Relaxed structures: P-3m1 PtSe2(0001) on Pnma LaBO3(100)

7 cells of PtSe2(0001) on 2 of LaBO3(100), with [1-540] along [011]; the film is strained by +3.5% and −3.6% in the plane and +0.6% along its normal. The learned potential PET-MAD placed the film on the substrate, for up to three pairs of terminations. DFT then relaxed up to 6 Å on each side of the interface, with the rest of the substrate held and the rest of the film rigid, and the same atoms of each slab alone.

The interface (28 B, 28 La, 84 O, 21 Pt and 42 Se atoms), relaxed in r2SCAN+rVV10:
203
Lattice="5.1083 8.2355 0 -5.1083 8.2355 0 0 0 48" pbc="T T F"
O -3.827 8.929 6.581
O 1.281 8.929 6.581
B -3.83 10.283 6.553
B 1.278 10.283 6.553
O 0.103 2.777 6.67
O -2.655 11.013 6.679
O 0.103 11.012 6.67
O 2.453 11.013 6.679
La -1.281 9.13 7.386
La 3.827 9.13 7.386
La 1.278 4.703 7.545
La 1.278 12.938 7.545
B -1.275 6.138 8.344
O -2.464 6.813 8.28
O -0.085 6.809 8.282
O 2.645 6.813 8.28
B -1.275 14.374 8.344
O -0.085 15.045 8.282
O -1.277 4.757 8.351
O -1.277 12.993 8.351
O 0.087 1.466 9.409
B 1.276 2.144 9.381
O -2.643 9.701 9.413
O 0.087 9.701 9.409
O 2.465 9.701 9.413
B 1.276 10.379 9.381
O 1.278 3.523 9.511
O 1.278 11.758 9.511
La -3.83 7.559 10.22
La 1.278 7.559 10.22
La -1.277 3.436 10.39
La -1.277 11.671 10.39
O -1.275 7.643 11.19
O 3.833 7.643 11.19
O -2.463 5.583 11.253
O -0.093 5.58 11.253
O 2.646 5.583 11.253
B -1.277 6.281 11.276
B 3.831 6.281 11.276
O -0.093 13.816 11.253
O 0.091 2.663 12.284
O -3.831 8.834 12.346
O 1.277 8.834 12.346
B -3.831 10.202 12.26
B 1.277 10.202 12.26
O -2.645 10.899 12.284
O 0.091 10.899 12.284
O 2.463 10.899 12.284
La 1.277 4.814 13.185
La 1.277 13.05 13.185
La -1.277 8.932 13.264
La 3.831 8.932 13.264
O -1.277 4.716 14.103
O -1.277 12.952 14.103
B -1.277 6.084 14.188
O -2.463 6.781 14.165
O -0.091 6.781 14.165
O 2.645 6.781 14.165
B -1.277 14.32 14.188
O -0.091 15.016 14.165
O 0.091 1.454 15.187
B 1.277 2.151 15.164
O 1.277 3.519 15.249
O -2.645 9.69 15.187
O 0.091 9.69 15.187
O 2.463 9.69 15.187
B 1.277 10.387 15.164
O 1.277 11.755 15.249
La -3.831 7.539 16.088
La 1.277 7.539 16.088
La -1.277 3.421 16.167
La -1.277 11.657 16.167
O -1.277 7.637 17.006
O 3.831 7.637 17.006
O -2.463 5.572 17.068
O -0.091 5.572 17.068
O 2.645 5.572 17.068
B -1.277 6.269 17.091
B 3.831 6.269 17.091
O -0.091 13.808 17.068
O 0.091 2.663 18.09
B -3.831 10.202 18.067
B 1.277 10.202 18.067
O -2.645 10.899 18.09
O 0.091 10.899 18.09
O 2.463 10.899 18.09
O -3.831 8.834 18.152
O 1.277 8.834 18.152
La 1.277 4.814 18.991
La 1.277 13.05 18.991
La -1.277 8.932 19.07
La 3.831 8.932 19.07
O -1.277 4.716 19.909
O -1.277 12.952 19.909
B -1.277 6.084 19.994
O -2.463 6.781 19.971
O -0.091 6.781 19.971
O 2.645 6.781 19.971
B -1.277 14.32 19.994
O -0.091 15.016 19.971
O 0.092 1.456 21.004
B 1.275 2.157 20.983
O -2.648 9.694 21.01
O 0.094 9.695 21.002
O 2.461 9.697 21.01
B 1.276 10.394 20.983
O 1.275 3.519 21.07
O 1.276 11.757 21.075
La 1.279 7.549 21.879
La -3.83 7.55 21.871
La -1.286 3.432 22.015
La -1.275 11.666 22.013
O -2.466 5.591 22.848
O -0.092 5.569 22.802
O 2.652 5.563 22.789
O -1.267 7.641 22.758
O 3.825 7.638 22.751
B -1.273 6.264 22.859
B 3.83 6.26 22.856
O -0.084 13.824 22.86
O 0.077 2.634 23.949
B -3.832 10.209 23.92
B 1.275 10.254 23.931
O -3.812 8.836 23.965
O 1.294 8.879 23.956
O -2.654 10.907 23.97
O 0.076 10.913 23.97
O 2.455 10.943 23.991
La 1.267 4.909 24.798
La -1.27 8.829 24.771
La 3.812 8.819 24.762
La 1.279 13.198 24.858
O 2.647 6.779 25.415
O -0.087 6.859 25.462
O -1.216 4.759 25.617
B -1.246 6.118 25.637
O -2.433 6.829 25.639
B -1.27 14.34 25.633
O -0.126 15.115 25.612
O -1.218 12.987 25.675
Se 2.069 3.922 28.226
Se -3.732 8.644 28.229
Se -0.087 9.788 28.227
Se -1.564 2.727 28.251
Se -0.815 6.26 28.349
Se 2.842 7.478 28.286
Se 0.685 13.324 28.258
Pt -0.856 11.79 29.519
Pt 0.601 2.377 29.564
Pt -2.315 4.721 29.603
Pt 1.335 5.907 29.591
Pt -1.585 8.265 29.58
Pt 2.067 9.433 29.593
Pt -0.113 15.325 29.556
Se -2.364 10.274 30.845
Se -1.589 13.763 30.842
Se -0.151 4.356 30.888
Se -3.069 6.719 30.865
Se 0.561 7.887 30.885
Se 4.214 9.058 30.86
Se 1.25 11.421 30.867
Se -1.75 2.856 33.549
Se 1.899 4.032 33.549
Se -1.02 6.385 33.549
Se 2.628 7.562 33.549
Se -3.939 8.738 33.549
Se -0.291 9.915 33.549
Se 0.439 13.444 33.549
Pt 0.406 2.486 34.859
Pt -2.513 4.839 34.859
Pt 1.135 6.015 34.859
Pt -1.784 8.368 34.859
Pt 1.865 9.545 34.859
Pt -1.054 11.898 34.859
Pt -0.324 15.427 34.859
Se -0.357 4.467 36.167
Se 3.292 5.644 36.167
Se -3.276 6.82 36.167
Se 0.373 7.997 36.167
Se 4.022 9.173 36.167
Se -2.546 10.35 36.167
Se 1.103 11.526 36.167
Se 1.711 4.141 38.862
Se -1.208 6.494 38.862
Se 2.441 7.67 38.862
Se -4.127 8.847 38.862
Se -0.478 10.023 38.862
Se 3.17 11.2 38.862
Se 0.251 13.553 38.862
Pt 0.212 2.599 40.155
Pt -2.707 4.952 40.155
Pt 0.942 6.128 40.155
Pt -1.977 8.482 40.155
Pt 1.671 9.658 40.155
Pt -1.248 12.011 40.155
Pt -0.518 15.54 40.155
Se -0.558 4.584 41.467
Se 3.091 5.76 41.467
Se -3.477 6.937 41.467
Se 0.172 8.113 41.467
Se 3.821 9.29 41.467
Se -2.747 10.466 41.467
Se 0.902 11.643 41.467

The strained slab of P-3m1 PtSe2(0001) alone (21 Pt and 42 Se atoms), relaxed in r2SCAN+rVV10:
63
Lattice="5.1083 8.2355 0 -5.1083 8.2355 0 0 0 26.88" pbc="T T F"
Se -1.545 2.721 6.834
Se 2.104 3.898 6.834
Se -0.815 6.251 6.834
Se 2.835 7.427 6.833
Se -3.734 8.603 6.833
Se -0.085 9.78 6.834
Se 0.645 13.31 6.835
Pt 0.606 2.354 8.147
Pt -2.313 4.707 8.148
Pt 1.336 5.884 8.146
Pt -1.584 8.236 8.147
Pt 2.065 9.412 8.147
Pt -0.854 11.766 8.147
Pt -0.124 15.296 8.147
Se -0.165 4.34 9.44
Se -3.085 6.693 9.44
Se 0.563 7.869 9.441
Se 4.212 9.046 9.44
Se -2.355 10.223 9.44
Se 1.293 11.399 9.44
Se -1.626 13.752 9.439
Se -1.755 2.847 12.129
Se 1.894 4.024 12.129
Se -1.025 6.377 12.129
Se 2.623 7.553 12.129
Se -3.945 8.73 12.129
Se -0.296 9.906 12.129
Se 0.434 13.436 12.129
Pt 0.401 2.477 13.439
Pt -2.518 4.83 13.439
Pt 1.13 6.007 13.439
Pt -1.789 8.36 13.439
Pt 1.86 9.536 13.439
Pt -1.059 11.889 13.439
Pt -0.329 15.419 13.439
Se -0.362 4.459 14.747
Se 3.287 5.636 14.747
Se -3.281 6.812 14.747
Se 0.368 7.989 14.747
Se 4.017 9.165 14.747
Se -2.551 10.341 14.747
Se 1.098 11.518 14.747
Se 1.706 4.132 17.442
Se -1.213 6.485 17.442
Se 2.435 7.662 17.442
Se -4.132 8.838 17.442
Se -0.484 10.015 17.442
Se 3.165 11.191 17.442
Se 0.246 13.544 17.442
Pt 0.207 2.591 18.734
Pt -2.712 4.944 18.734
Pt 0.936 6.12 18.734
Pt -1.982 8.473 18.734
Pt 1.666 9.65 18.734
Pt -1.253 12.003 18.734
Pt -0.523 15.532 18.734
Se -0.563 4.575 20.047
Se 3.086 5.752 20.047
Se -3.482 6.928 20.047
Se 0.167 8.105 20.047
Se 3.816 9.281 20.047
Se -2.752 10.458 20.047
Se 0.896 11.634 20.047
